Relaxed structures from a DFT study of Al substituting for Si at the (211) twin boundary in C11b WSi2

They can include metastable forms and reference structures, such as a clean host or a free molecule. Learned potentials proposed many of the starting structures, and made any amorphous part.

A periodic cell (AlSi107W54), relaxed in r2SCAN with the first 27 atoms held:
162
Lattice="9.3358 3.9674 0 -2.8725 7.9348 0 0 0 25.8618" pbc="T T T"
W 0.801 2.884 0
Si 3.208 4.11 0
Si 0.976 5.38 0
Si 8.158 5.38 0
W 2.955 6.852 0
Si -1.82 8.077 0
Si 5.362 8.077 0
Si 3.13 9.347 0
W 5.109 10.819 0
Si 2.856 1.69 1.214
Si 5.011 5.657 1.214
Si 7.165 9.625 1.214
W 5.042 3.079 1.57
W 0.015 7.047 1.57
W 7.197 7.046 1.57
Si 0.013 4.447 1.991
Si 7.195 4.447 1.991
Si 2.168 8.414 1.991
Si 0.013 4.447 23.871
Si 7.195 4.447 23.871
Si 2.168 8.414 23.871
W 5.042 3.079 24.292
W 0.015 7.047 24.292
W 7.197 7.046 24.292
Si 2.856 1.69 24.648
Si 5.011 5.657 24.648
Si 7.165 9.625 24.648
Si 0.035 1.905 2.445
Si 2.19 5.872 2.445
Si 4.344 9.84 2.445
W 2.144 3.313 2.955
W 4.299 7.28 2.956
W 6.452 11.247 2.956
Si 4.286 4.709 3.423
Si -0.741 8.676 3.423
Si 6.441 8.676 3.424
Si 4.316 2.174 3.861
Si -0.711 6.141 3.861
Si 6.47 6.141 3.862
W -0.718 3.568 4.339
W 6.464 3.568 4.34
W 1.437 7.536 4.339
Si 1.432 4.984 4.838
Si 8.613 4.983 4.84
Si 3.587 8.951 4.84
Si 1.445 2.44 5.266
Si 3.6 6.408 5.266
Si 5.753 10.375 5.268
W 3.595 3.837 5.763
W -1.433 7.802 5.762
W 5.75 7.803 5.767
Si -1.439 5.234 6.233
Si 5.743 5.235 6.234
Si 0.716 9.202 6.23
Si 5.749 2.699 6.698
Si 0.723 6.665 6.694
Si 7.904 6.665 6.697
W 0.715 4.096 7.157
W 7.899 4.095 7.16
W 2.873 8.064 7.159
Si 0.713 1.525 7.659
Si 2.87 5.494 7.661
Si 5.021 9.459 7.664
Si 2.881 2.949 8.086
Si -2.147 6.915 8.088
Si 5.035 6.915 8.095
W 5.032 4.364 8.582
W -0.001 8.328 8.572
W 7.183 8.331 8.591
Si -0.001 5.76 9.063
Si 7.175 5.757 9.072
Si 2.147 9.729 9.063
Si 0.028 3.224 9.502
Si 7.207 3.22 9.509
Si 2.18 7.196 9.504
W 0.015 0.653 9.965
W 2.169 4.621 9.96
W 4.321 8.584 9.978
Si 2.125 2.062 10.473
Si 4.272 6.031 10.507
Si 6.433 9.996 10.489
Si 4.3 3.484 10.935
Si -0.731 7.455 10.932
Si 6.465 7.456 10.948
W 1.381 8.841 11.336
W 6.456 4.847 11.364
W -0.71 4.856 11.358
Si -0.685 2.272 11.713
Si 1.475 6.252 11.7
Si 3.605 10.198 11.721
W 1.353 1.085 12.931
Si 3.336 2.552 12.931
Si 1.124 3.832 12.931
Si 8.291 3.804 12.931
W 3.508 5.025 12.931
Si -1.663 6.524 12.931
Si 5.489 6.519 12.931
Al 3.288 7.802 12.931
W 5.726 9.041 12.931
Si -0.686 2.272 14.149
Si 3.603 10.197 14.142
Si 1.474 6.252 14.162
W 6.455 4.846 14.498
W -0.711 4.856 14.505
W 1.38 8.841 14.527
Si 4.299 3.484 14.927
Si -0.731 7.455 14.931
Si 6.464 7.456 14.914
Si 2.124 2.062 15.39
Si 4.271 6.031 15.355
Si 6.432 9.996 15.374
W 0.014 0.653 15.897
W 2.168 4.621 15.902
W 4.32 8.584 15.884
Si 0.027 3.223 16.36
Si 7.206 3.22 16.353
Si 2.179 7.195 16.358
Si -0.002 5.76 16.799
Si 7.174 5.757 16.79
Si 2.146 9.729 16.799
W 5.031 4.364 17.279
W -0.002 8.328 17.29
W 7.182 8.33 17.271
Si 2.88 2.949 17.776
Si -2.148 6.914 17.774
Si 5.034 6.915 17.767
Si 0.712 1.525 18.204
Si 2.869 5.494 18.201
Si 5.02 9.458 18.199
W 0.715 4.096 18.706
W 7.898 4.095 18.702
W 2.872 8.064 18.703
Si 5.749 2.699 19.164
Si 0.722 6.665 19.168
Si 7.903 6.665 19.165
Si -1.439 5.234 19.629
Si 5.743 5.235 19.628
Si 0.716 9.202 19.632
W 3.595 3.837 20.099
W -1.434 7.802 20.1
W 5.75 7.803 20.095
Si 1.444 2.44 20.596
Si 3.6 6.408 20.596
Si 5.753 10.375 20.594
Si 1.432 4.984 21.024
Si 8.612 4.983 21.022
Si 3.586 8.951 21.022
W -0.718 3.568 21.523
W 6.464 3.568 21.523
W 1.437 7.536 21.523
Si 4.316 2.174 22.001
Si -0.711 6.141 22.001
Si 6.47 6.141 22
Si 4.286 4.709 22.438
Si -0.741 8.676 22.439
Si 6.441 8.676 22.438
W 2.144 3.313 22.907
W 4.299 7.28 22.906
W 6.452 11.247 22.906
Si 0.036 1.905 23.416
Si 2.191 5.872 23.417
Si 4.345 9.84 23.417

A periodic cell (AlSi107W54), relaxed in r2SCAN with the first 27 atoms held:
162
Lattice="9.3358 3.9674 0 -2.8725 7.9348 0 0 0 25.8618" pbc="T T T"
W 0.801 2.884 0
Si 3.208 4.11 0
Si 0.976 5.38 0
Si 8.158 5.38 0
W 2.955 6.852 0
Si -1.82 8.077 0
Si 5.362 8.077 0
Si 3.13 9.347 0
W 5.109 10.819 0
Si 2.856 1.69 1.214
Si 5.011 5.657 1.214
Si 7.165 9.625 1.214
W 5.042 3.079 1.57
W 0.015 7.047 1.57
W 7.197 7.046 1.57
Si 0.013 4.447 1.991
Si 7.195 4.447 1.991
Si 2.168 8.414 1.991
Si 0.013 4.447 23.871
Si 7.195 4.447 23.871
Si 2.168 8.414 23.871
W 5.042 3.079 24.292
W 0.015 7.047 24.292
W 7.197 7.046 24.292
Si 2.856 1.69 24.648
Si 5.011 5.657 24.648
Si 7.165 9.625 24.648
Si 0.036 1.905 2.447
Si 2.19 5.873 2.446
Si 4.344 9.84 2.446
W 2.144 3.314 2.955
W 4.299 7.281 2.954
W 6.452 11.248 2.953
Si 4.286 4.71 3.425
Si -0.741 8.678 3.425
Si 6.441 8.678 3.423
Si 4.316 2.175 3.862
Si -0.711 6.143 3.863
Si 6.471 6.142 3.862
W -0.718 3.569 4.336
W 6.463 3.569 4.338
W 1.437 7.538 4.337
Si 1.431 4.986 4.838
Si 8.614 4.985 4.84
Si 3.586 8.954 4.84
Si 1.443 2.441 5.271
Si 3.598 6.41 5.267
Si 5.753 10.376 5.267
W 3.595 3.838 5.765
W -1.436 7.805 5.761
W 5.751 7.805 5.763
Si -1.438 5.237 6.232
Si 5.743 5.236 6.233
Si 0.716 9.206 6.234
Si 5.748 2.699 6.7
Si 0.72 6.669 6.701
Si 7.906 6.664 6.695
W 0.714 4.099 7.15
W 7.898 4.098 7.153
W 2.875 8.069 7.155
Si 0.722 1.524 7.681
Si 2.868 5.5 7.652
Si 5.02 9.462 7.661
Si 2.871 2.952 8.108
Si -2.15 6.915 8.089
Si 5.034 6.919 8.088
W 5.03 4.369 8.584
W 0.01 8.308 8.561
W 7.184 8.329 8.585
Si -0.008 5.765 9.069
Si 7.172 5.761 9.066
Si 2.128 9.725 9.079
Si 0.033 3.231 9.495
Si 7.202 3.222 9.501
Si 2.182 7.195 9.503
W -0.028 0.624 9.971
W 2.17 4.663 9.956
W 4.325 8.588 9.968
Al 2.098 2.095 10.526
Si 4.277 6.033 10.482
Si 6.43 9.992 10.482
Si 4.283 3.493 10.935
Si -0.731 7.48 10.933
Si 6.455 7.453 10.939
W -0.734 4.857 11.36
W 6.444 4.855 11.361
W 1.457 8.803 11.389
Si -0.673 2.275 11.703
Si 1.453 6.25 11.718
Si 3.614 10.212 11.709
Si 3.333 2.54 12.923
Si 1.11 3.817 12.924
Si 8.289 3.819 12.906
W 3.51 5.047 12.946
Si -1.69 6.516 12.93
Si 5.489 6.518 12.927
Si 3.262 7.783 12.934
W 5.664 9.012 12.937
W 1.347 1.065 12.98
Si -0.698 2.266 14.146
Si 3.613 10.205 14.147
Si 1.461 6.241 14.151
W -0.726 4.848 14.502
W 6.453 4.848 14.499
W 1.425 8.818 14.515
Si 4.296 3.481 14.921
Si -0.728 7.445 14.929
Si 6.453 7.449 14.921
Si 2.124 2.057 15.382
Si 4.277 6.024 15.377
Si 6.432 9.991 15.377
W 0.014 0.649 15.9
W 2.169 4.618 15.897
W 4.324 8.584 15.893
Si 0.027 3.219 16.356
Si 7.208 3.22 16.355
Si 2.181 7.187 16.36
Si -0.003 5.754 16.796
Si 7.179 5.755 16.793
Si 2.151 9.724 16.797
W 5.03 4.361 17.275
W 0.002 8.327 17.28
W 7.184 8.327 17.274
Si 2.881 2.946 17.774
Si -2.146 6.913 17.774
Si 5.035 6.913 17.772
Si 0.713 1.523 18.202
Si 2.868 5.49 18.202
Si 5.022 9.457 18.201
W 0.717 4.093 18.704
W 7.898 4.093 18.703
W 2.872 8.061 18.704
Si 5.751 2.696 19.166
Si 0.724 6.663 19.167
Si 7.905 6.663 19.166
Si -1.438 5.232 19.629
Si 5.744 5.232 19.629
Si 0.717 9.2 19.63
W 3.596 3.834 20.096
W -1.431 7.801 20.097
W 5.75 7.801 20.095
Si 1.445 2.438 20.596
Si 3.6 6.406 20.595
Si 5.754 10.373 20.595
Si 1.432 4.982 21.023
Si 8.614 4.982 21.023
Si 3.587 8.95 21.023
W -0.717 3.567 21.522
W 6.464 3.567 21.523
W 1.438 7.535 21.523
Si 4.316 2.173 22.001
Si -0.711 6.14 22.001
Si 6.471 6.14 22.001
Si 4.287 4.708 22.438
Si -0.74 8.675 22.438
Si 6.441 8.675 22.438
W 2.144 3.312 22.905
W 4.299 7.279 22.905
W 6.453 11.247 22.905
Si 0.036 1.904 23.417
Si 2.191 5.872 23.418
Si 4.345 9.839 23.418

A periodic cell (AlSi107W54), relaxed in r2SCAN with the first 27 atoms held:
162
Lattice="9.3358 3.9674 0 -2.8725 7.9348 0 0 0 25.8618" pbc="T T T"
W 0.801 2.884 0
Si 3.208 4.11 0
Si 0.976 5.38 0
Si 8.158 5.38 0
W 2.955 6.852 0
Si -1.82 8.077 0
Si 5.362 8.077 0
Si 3.13 9.347 0
W 5.109 10.819 0
Si 2.856 1.69 1.214
Si 5.011 5.657 1.214
Si 7.165 9.625 1.214
W 5.042 3.079 1.57
W 0.015 7.047 1.57
W 7.197 7.046 1.57
Si 0.013 4.447 1.991
Si 7.195 4.447 1.991
Si 2.168 8.414 1.991
Si 0.013 4.447 23.871
Si 7.195 4.447 23.871
Si 2.168 8.414 23.871
W 5.042 3.079 24.292
W 0.015 7.047 24.292
W 7.197 7.046 24.292
Si 2.856 1.69 24.648
Si 5.011 5.657 24.648
Si 7.165 9.625 24.648
Si 0.038 1.905 2.446
Si 2.192 5.873 2.446
Si 4.346 9.84 2.446
W 2.147 3.314 2.954
W 4.301 7.281 2.954
W 6.455 11.248 2.954
Si 4.289 4.71 3.424
Si -0.737 8.677 3.426
Si 6.444 8.678 3.424
Si 4.32 2.174 3.862
Si -0.708 6.142 3.863
Si 6.474 6.142 3.862
W -0.713 3.569 4.338
W 6.468 3.568 4.337
W 1.442 7.536 4.337
Si 1.437 4.985 4.839
Si 8.619 4.985 4.839
Si 3.591 8.952 4.84
Si 1.451 2.441 5.267
Si 3.605 6.408 5.268
Si 5.76 10.376 5.268
W 3.603 3.838 5.762
W -1.427 7.804 5.763
W 5.756 7.804 5.761
Si -1.433 5.238 6.237
Si 5.751 5.236 6.234
Si 0.724 9.205 6.232
Si 5.758 2.699 6.695
Si 0.732 6.664 6.696
Si 7.911 6.666 6.695
W 0.725 4.099 7.157
W 7.905 4.096 7.152
W 2.882 8.063 7.159
Si 0.721 1.53 7.657
Si 2.875 5.494 7.665
Si 5.034 9.463 7.66
Si 2.89 2.95 8.089
Si -2.129 6.923 8.109
Si 5.042 6.917 8.087
W 5.04 4.367 8.585
W 0.027 8.347 8.553
W 7.187 8.33 8.581
Si 0.004 5.748 9.075
Si 7.188 5.762 9.067
Si 2.163 9.731 9.065
Si 0.038 3.219 9.507
Si 7.214 3.223 9.5
Si 2.179 7.194 9.514
W -0.015 0.67 9.954
W 2.186 4.607 9.971
W 4.338 8.588 9.966
Si 2.13 2.028 10.495
Si 4.285 6.026 10.479
Si 6.447 9.997 10.491
Si 4.308 3.484 10.941
Al -0.701 7.438 10.916
Si 6.459 7.453 10.939
W -0.72 4.82 11.377
W 6.456 4.853 11.363
W 1.485 8.842 11.378
Si -0.688 2.273 11.716
Si 1.469 6.237 11.71
Si 3.631 10.212 11.708
Si 3.326 2.55 12.919
Si 8.291 3.823 12.929
W 3.5 5.051 12.937
Si -1.692 6.518 12.921
Si 5.487 6.516 12.922
W 5.658 9.01 12.946
W 1.333 1.1 12.975
Si 1.101 3.814 12.954
Si 3.265 7.784 12.96
Si 3.602 10.209 14.148
Si -0.706 2.274 14.157
Si 1.441 6.24 14.154
W -0.743 4.852 14.514
W 6.44 4.851 14.502
W 1.412 8.821 14.507
Si 4.283 3.484 14.921
Si 6.441 7.449 14.925
Si -0.745 7.454 14.926
Si 2.108 2.059 15.38
Si 4.265 6.024 15.379
Si 6.42 9.993 15.381
W -0.001 0.65 15.904
W 2.157 4.619 15.896
W 4.309 8.583 15.89
Si 0.014 3.221 16.363
Si 7.196 3.221 16.359
Si 2.167 7.189 16.361
Si -0.016 5.757 16.799
Si 7.165 5.755 16.796
Si 2.137 9.724 16.795
W 5.019 4.361 17.276
W -0.009 8.329 17.28
W 7.17 8.328 17.279
Si 2.87 2.947 17.775
Si -2.157 6.914 17.776
Si 5.024 6.914 17.774
Si 0.703 1.523 18.205
Si 2.858 5.491 18.203
Si 5.012 9.458 18.203
W 0.708 4.095 18.705
W 7.888 4.094 18.705
W 2.863 8.062 18.704
Si 5.742 2.696 19.167
Si 0.715 6.664 19.168
Si 7.896 6.663 19.168
Si -1.446 5.233 19.631
Si 5.735 5.233 19.63
Si 0.709 9.2 19.631
W 3.588 3.835 20.097
W -1.439 7.802 20.098
W 5.742 7.802 20.097
Si 1.439 2.439 20.597
Si 3.593 6.406 20.596
Si 5.747 10.373 20.596
Si 1.427 4.983 21.024
Si 8.608 4.982 21.024
Si 3.581 8.95 21.024
W -0.722 3.568 21.523
W 6.459 3.567 21.523
W 1.433 7.535 21.523
Si 4.312 2.173 22.002
Si -0.715 6.14 22.002
Si 6.466 6.14 22.002
Si 4.283 4.708 22.439
Si -0.744 8.676 22.439
Si 6.437 8.675 22.439
W 2.141 3.312 22.906
W 4.296 7.279 22.905
W 6.45 11.246 22.905
Si 0.034 1.904 23.417
Si 2.189 5.872 23.418
Si 4.343 9.839 23.417

A periodic cell (AlSi107W54), relaxed in r2SCAN with the first 27 atoms held:
162
Lattice="9.3358 3.9674 0 -2.8725 7.9348 0 0 0 25.8618" pbc="T T T"
W 0.801 2.884 0
Si 3.208 4.11 0
Si 0.976 5.38 0
Si 8.158 5.38 0
W 2.955 6.852 0
Si -1.82 8.077 0
Si 5.362 8.077 0
Si 3.13 9.347 0
W 5.109 10.819 0
Si 2.856 1.69 1.214
Si 5.011 5.657 1.214
Si 7.165 9.625 1.214
W 5.042 3.079 1.57
W 0.015 7.047 1.57
W 7.197 7.046 1.57
Si 0.013 4.447 1.991
Si 7.195 4.447 1.991
Si 2.168 8.414 1.991
Si 0.013 4.447 23.871
Si 7.195 4.447 23.871
Si 2.168 8.414 23.871
W 5.042 3.079 24.292
W 0.015 7.047 24.292
W 7.197 7.046 24.292
Si 2.856 1.69 24.648
Si 5.011 5.657 24.648
Si 7.165 9.625 24.648
Si 0.035 1.905 2.447
Si 2.188 5.872 2.448
Si 4.344 9.84 2.446
W 2.142 3.313 2.954
W 4.298 7.28 2.953
W 6.451 11.247 2.953
Si 4.285 4.709 3.424
Si -0.742 8.677 3.425
Si 6.439 8.676 3.426
Si 4.314 2.174 3.862
Si -0.712 6.141 3.864
Si 6.468 6.141 3.864
W -0.72 3.568 4.336
W 6.463 3.57 4.336
W 1.432 7.535 4.336
Si 1.427 4.986 4.843
Si 8.611 4.984 4.841
Si 3.583 8.953 4.839
Si 1.44 2.439 5.267
Si 3.596 6.406 5.266
Si 5.751 10.374 5.268
W 3.59 3.838 5.763
W -1.436 7.801 5.76
W 5.749 7.802 5.766
Si -1.441 5.236 6.234
Si 5.737 5.236 6.237
Si 0.711 9.205 6.232
Si 5.745 2.697 6.698
Si 0.727 6.67 6.715
Si 7.896 6.664 6.695
W 2.878 8.078 7.123
W 0.705 4.092 7.154
W 7.894 4.098 7.159
Si 0.707 1.526 7.662
Si 2.859 5.48 7.666
Si 5.016 9.464 7.66
Si 2.875 2.946 8.092
Si -2.155 6.914 8.088
Si 5.007 6.917 8.101
W 5.026 4.353 8.587
W -0.04 8.347 8.571
W 7.176 8.328 8.583
Si -0.008 5.753 9.074
Si 7.166 5.757 9.066
Si 2.142 9.696 9.078
Si 0.012 3.217 9.502
Si 7.197 3.221 9.502
Al 2.173 7.168 9.488
W 0.001 0.649 9.982
W 2.155 4.584 9.994
W 4.349 8.608 9.988
Si 2.113 2.053 10.483
Si 4.261 6.021 10.489
Si 6.427 9.996 10.478
Si 4.293 3.477 10.943
Si -0.718 7.453 10.932
Si 6.446 7.45 10.941
W -0.749 4.847 11.363
W 6.44 4.855 11.362
W 1.406 8.842 11.392
Si -0.709 2.275 11.715
Si 1.451 6.239 11.711
Si 3.602 10.218 11.716
W 1.354 1.078 12.937
Si 3.334 2.552 12.945
Si 1.109 3.823 12.896
Si 8.289 3.821 12.908
W 3.514 5.044 12.949
Si -1.69 6.52 12.928
Si 5.487 6.52 12.935
Si 3.258 7.79 12.896
W 5.664 9.016 12.939
Si -0.684 2.273 14.146
Si 1.473 6.242 14.147
Si 3.62 10.205 14.148
W -0.716 4.853 14.498
W 6.464 4.851 14.502
W 1.436 8.818 14.512
Si 4.307 3.486 14.925
Si -0.72 7.451 14.92
Si 6.462 7.453 14.919
Si 2.131 2.058 15.378
Si 4.283 6.027 15.378
Si 6.439 9.995 15.374
W 0.023 0.652 15.895
W 2.177 4.62 15.899
W 4.333 8.587 15.897
Si 0.035 3.223 16.354
Si 7.216 3.223 16.355
Si 2.19 7.189 16.357
Si 0.004 5.758 16.793
Si 7.186 5.758 16.793
Si 2.159 9.725 16.797
W 5.038 4.364 17.275
W 0.009 8.33 17.276
W 7.192 8.331 17.273
Si 2.887 2.948 17.773
Si -2.14 6.916 17.772
Si 5.042 6.916 17.772
Si 0.719 1.525 18.2
Si 2.874 5.492 18.201
Si 5.029 9.46 18.2
W 0.722 4.096 18.703
W 7.904 4.096 18.703
W 2.877 8.063 18.704
Si 5.756 2.697 19.166
Si 0.729 6.665 19.166
Si 7.91 6.665 19.165
Si -1.433 5.234 19.628
Si 5.749 5.234 19.629
Si 0.722 9.201 19.629
W 3.6 3.836 20.096
W -1.427 7.803 20.095
W 5.755 7.803 20.095
Si 1.449 2.44 20.595
Si 3.604 6.407 20.595
Si 5.758 10.375 20.595
Si 1.436 4.983 21.023
Si 8.617 4.984 21.023
Si 3.591 8.951 21.023
W -0.714 3.568 21.522
W 6.468 3.568 21.523
W 1.441 7.536 21.522
Si 4.319 2.174 22.001
Si -0.708 6.141 22
Si 6.473 6.141 22
Si 4.289 4.709 22.438
Si -0.738 8.676 22.438
Si 6.443 8.676 22.438
W 2.146 3.313 22.905
W 4.301 7.28 22.905
W 6.455 11.248 22.905
Si 0.038 1.905 23.418
Si 2.192 5.872 23.418
Si 4.347 9.84 23.418

A periodic cell (AlSi107W54), relaxed in r2SCAN with the first 27 atoms held:
162
Lattice="9.3358 3.9674 0 -2.8725 7.9348 0 0 0 25.8618" pbc="T T T"
W 0.801 2.884 0
Si 3.208 4.11 0
Si 0.976 5.38 0
Si 8.158 5.38 0
W 2.955 6.852 0
Si -1.82 8.077 0
Si 5.362 8.077 0
Si 3.13 9.347 0
W 5.109 10.819 0
Si 2.856 1.69 1.214
Si 5.011 5.657 1.214
Si 7.165 9.625 1.214
W 5.042 3.079 1.57
W 0.015 7.047 1.57
W 7.197 7.046 1.57
Si 0.013 4.447 1.991
Si 7.195 4.447 1.991
Si 2.168 8.414 1.991
Si 0.013 4.447 23.871
Si 7.195 4.447 23.871
Si 2.168 8.414 23.871
W 5.042 3.079 24.292
W 0.015 7.047 24.292
W 7.197 7.046 24.292
Si 2.856 1.69 24.648
Si 5.011 5.657 24.648
Si 7.165 9.625 24.648
Si 0.031 1.904 2.446
Si 2.185 5.872 2.446
Si 4.34 9.839 2.446
W 2.138 3.312 2.955
W 4.292 7.279 2.954
W 6.446 11.246 2.954
Si 4.279 4.708 3.423
Si -0.748 8.676 3.423
Si 6.433 8.676 3.422
Si 4.307 2.173 3.86
Si -0.719 6.14 3.861
Si 6.461 6.14 3.86
W -0.728 3.567 4.337
W 6.454 3.567 4.338
W 1.427 7.535 4.339
Si 1.419 4.983 4.838
Si 8.602 4.982 4.837
Si 3.574 8.95 4.838
Si 1.431 2.439 5.267
Si 3.586 6.406 5.265
Si 5.741 10.373 5.265
W 3.58 3.835 5.761
W -1.448 7.802 5.76
W 5.732 7.802 5.76
Si -1.455 5.233 6.231
Si 5.727 5.235 6.231
Si 0.699 9.202 6.231
Si 5.731 2.698 6.694
Si 0.702 6.662 6.698
Si 7.886 6.663 6.691
W 0.694 4.095 7.153
W 7.88 4.094 7.156
W 2.852 8.062 7.159
Si 0.693 1.522 7.657
Si 2.849 5.491 7.654
Si 5.001 9.458 7.657
Si 2.855 2.952 8.096
Si -2.164 6.913 8.086
Si 5.012 6.915 8.09
W 5.01 4.366 8.577
W -0.024 8.329 8.575
W 7.156 8.328 8.569
Si -0.022 5.751 9.088
Si 7.151 5.757 9.063
Si 2.126 9.732 9.058
Si -0.006 3.216 9.495
Si 7.179 3.223 9.5
Si 2.146 7.195 9.502
W 2.149 4.582 9.945
W -0.014 0.645 9.972
W 4.295 8.588 9.973
Si 2.096 2.058 10.477
Si 4.223 6.021 10.495
Si 6.405 9.993 10.47
Si 4.274 3.488 10.938
Si -0.74 7.458 10.937
Si 6.422 7.451 10.928
W -0.806 4.821 11.347
W 1.4 8.865 11.343
W 6.419 4.857 11.353
Si -0.728 2.272 11.708
Al 1.415 6.265 11.735
Si 3.587 10.219 11.711
Si 1.115 3.849 12.831
W 1.35 1.088 12.931
Si 8.285 3.826 12.888
Si -1.686 6.518 12.93
Si 5.49 6.527 12.938
Si 3.245 7.789 12.886
W 5.655 9.023 12.934
Si 3.332 2.557 12.953
W 3.53 5.041 12.963
Si -0.66 2.28 14.144
Si 3.635 10.209 14.147
Si 1.527 6.223 14.209
W -0.684 4.859 14.484
W 6.478 4.858 14.496
W 1.449 8.817 14.505
Si 4.324 3.485 14.925
Si -0.706 7.455 14.913
Si 6.48 7.46 14.914
Si 2.146 2.06 15.384
Si 4.3 6.029 15.382
Si 6.454 9.996 15.367
W 0.039 0.655 15.895
W 2.201 4.615 15.926
W 4.347 8.59 15.898
Si 0.054 3.226 16.351
Si 7.232 3.226 16.353
Si 2.208 7.196 16.375
Si 0.021 5.76 16.794
Si 7.2 5.761 16.789
Si 2.173 9.727 16.796
W 5.056 4.364 17.276
W 0.025 8.331 17.277
W 7.209 8.335 17.265
Si 2.904 2.944 17.783
Si -2.126 6.918 17.77
Si 5.057 6.918 17.773
Si 0.731 1.526 18.2
Si 2.89 5.494 18.21
Si 5.042 9.462 18.199
W 0.732 4.096 18.706
W 7.917 4.097 18.702
W 2.891 8.066 18.709
Si 5.768 2.699 19.167
Si 0.74 6.665 19.168
Si 7.922 6.667 19.164
Si -1.422 5.235 19.628
Si 5.76 5.235 19.63
Si 0.732 9.201 19.632
W 3.611 3.837 20.099
W -1.417 7.804 20.096
W 5.766 7.805 20.094
Si 1.457 2.441 20.596
Si 3.613 6.409 20.598
Si 5.766 10.377 20.594
Si 1.443 4.984 21.024
Si 8.625 4.984 21.022
Si 3.599 8.953 21.026
W -0.708 3.569 21.523
W 6.474 3.569 21.524
W 1.447 7.536 21.524
Si 4.324 2.174 22.002
Si -0.703 6.141 22
Si 6.479 6.142 22
Si 4.294 4.71 22.439
Si -0.734 8.677 22.438
Si 6.448 8.677 22.438
W 2.15 3.314 22.906
W 4.306 7.282 22.906
W 6.459 11.248 22.906
Si 0.041 1.905 23.418
Si 2.195 5.872 23.419
Si 4.35 9.841 23.419

A periodic cell (AlSi107W54), relaxed in r2SCAN with the first 27 atoms held:
162
Lattice="9.3358 3.9674 0 -2.8725 7.9348 0 0 0 25.8618" pbc="T T T"
W 0.801 2.884 0
Si 3.208 4.11 0
Si 0.976 5.38 0
Si 8.158 5.38 0
W 2.955 6.852 0
Si -1.82 8.077 0
Si 5.362 8.077 0
Si 3.13 9.347 0
W 5.109 10.819 0
Si 2.856 1.69 1.214
Si 5.011 5.657 1.214
Si 7.165 9.625 1.214
W 5.042 3.079 1.57
W 0.015 7.047 1.57
W 7.197 7.046 1.57
Si 0.013 4.447 1.991
Si 7.195 4.447 1.991
Si 2.168 8.414 1.991
Si 0.013 4.447 23.871
Si 7.195 4.447 23.871
Si 2.168 8.414 23.871
W 5.042 3.079 24.292
W 0.015 7.047 24.292
W 7.197 7.046 24.292
Si 2.856 1.69 24.648
Si 5.011 5.657 24.648
Si 7.165 9.625 24.648
Si 0.036 1.905 2.445
Si 2.19 5.872 2.446
Si 4.344 9.84 2.445
W 2.144 3.313 2.956
W 4.299 7.28 2.956
W 6.453 11.248 2.956
Si 4.286 4.709 3.424
Si -0.741 8.676 3.424
Si 6.44 8.676 3.424
Si 4.316 2.174 3.862
Si -0.711 6.141 3.862
Si 6.47 6.141 3.862
W -0.718 3.568 4.339
W 6.464 3.568 4.34
W 1.437 7.536 4.34
Si 1.432 4.983 4.84
Si 8.613 4.984 4.84
Si 3.586 8.951 4.84
Si 1.445 2.44 5.267
Si 3.599 6.407 5.267
Si 5.753 10.375 5.267
W 3.596 3.837 5.766
W -1.432 7.803 5.764
W 5.75 7.803 5.766
Si -1.439 5.234 6.233
Si 5.743 5.235 6.233
Si 0.715 9.202 6.235
Si 5.749 2.698 6.698
Si 0.723 6.665 6.697
Si 7.904 6.665 6.697
W 0.715 4.095 7.157
W 7.897 4.096 7.159
W 2.871 8.064 7.157
Si 0.713 1.525 7.66
Si 2.866 5.493 7.662
Si 5.021 9.461 7.661
Si 2.877 2.948 8.092
Si -2.147 6.915 8.089
Si 5.032 6.917 8.091
W 5.028 4.364 8.591
W -0.004 8.331 8.583
W 7.184 8.33 8.585
Si -0.006 5.758 9.067
Si 7.178 5.759 9.067
Si 2.147 9.726 9.066
Si 0.032 3.221 9.504
Si 7.207 3.223 9.508
Si 2.179 7.193 9.507
W 0.014 0.65 9.965
W 2.164 4.622 9.961
W 4.327 8.591 9.966
Si 2.13 2.054 10.504
Si 4.27 6.033 10.494
Si 6.428 9.996 10.484
Si 4.304 3.499 10.938
Si -0.734 7.451 10.943
Si 6.45 7.456 10.937
W 1.439 8.796 11.333
W -0.731 4.849 11.357
W 6.462 4.86 11.361
Si -0.7 2.271 11.7
Si 1.457 6.248 11.704
Si 3.598 10.209 11.714
W 1.287 1.05 12.931
Al 3.282 2.58 12.931
Si 1.078 3.839 12.929
Si 8.285 3.816 12.93
W 3.506 5.107 12.931
Si -1.7 6.507 12.931
Si 5.498 6.528 12.931
Si 3.246 7.78 12.93
W 5.649 9.021 12.931
Si 3.598 10.208 14.148
Si -0.7 2.271 14.162
Si 1.456 6.246 14.158
W -0.731 4.848 14.505
W 6.462 4.859 14.501
W 1.439 8.795 14.529
Si 4.304 3.499 14.925
Si -0.735 7.451 14.919
Si 6.449 7.455 14.926
Si 2.129 2.054 15.357
Si 4.269 6.033 15.368
Si 6.427 9.995 15.377
W 0.014 0.65 15.897
W 2.164 4.622 15.901
W 4.327 8.591 15.896
Si 0.032 3.22 16.359
Si 7.207 3.223 16.355
Si 2.179 7.192 16.356
Si -0.006 5.758 16.795
Si 7.178 5.759 16.794
Si 2.147 9.726 16.796
W 5.028 4.364 17.271
W -0.004 8.33 17.279
W 7.183 8.33 17.276
Si 2.877 2.947 17.77
Si -2.147 6.915 17.773
Si 5.032 6.916 17.771
Si 0.713 1.525 18.202
Si 2.866 5.493 18.201
Si 5.021 9.461 18.201
W 0.715 4.095 18.706
W 7.897 4.096 18.704
W 2.871 8.063 18.705
Si 5.749 2.698 19.164
Si 0.722 6.665 19.165
Si 7.904 6.665 19.166
Si -1.439 5.234 19.629
Si 5.743 5.235 19.629
Si 0.715 9.202 19.627
W 3.596 3.836 20.096
W -1.433 7.803 20.098
W 5.749 7.803 20.096
Si 1.445 2.44 20.595
Si 3.599 6.407 20.595
Si 5.753 10.375 20.595
Si 1.432 4.983 21.023
Si 8.613 4.984 21.023
Si 3.586 8.951 21.022
W -0.718 3.568 21.523
W 6.464 3.568 21.523
W 1.437 7.536 21.523
Si 4.316 2.173 22
Si -0.711 6.141 22
Si 6.47 6.141 22
Si 4.286 4.709 22.438
Si -0.74 8.676 22.438
Si 6.441 8.676 22.438
W 2.144 3.313 22.905
W 4.299 7.28 22.906
W 6.453 11.247 22.906
Si 0.036 1.905 23.416
Si 2.19 5.872 23.416
Si 4.345 9.84 23.416
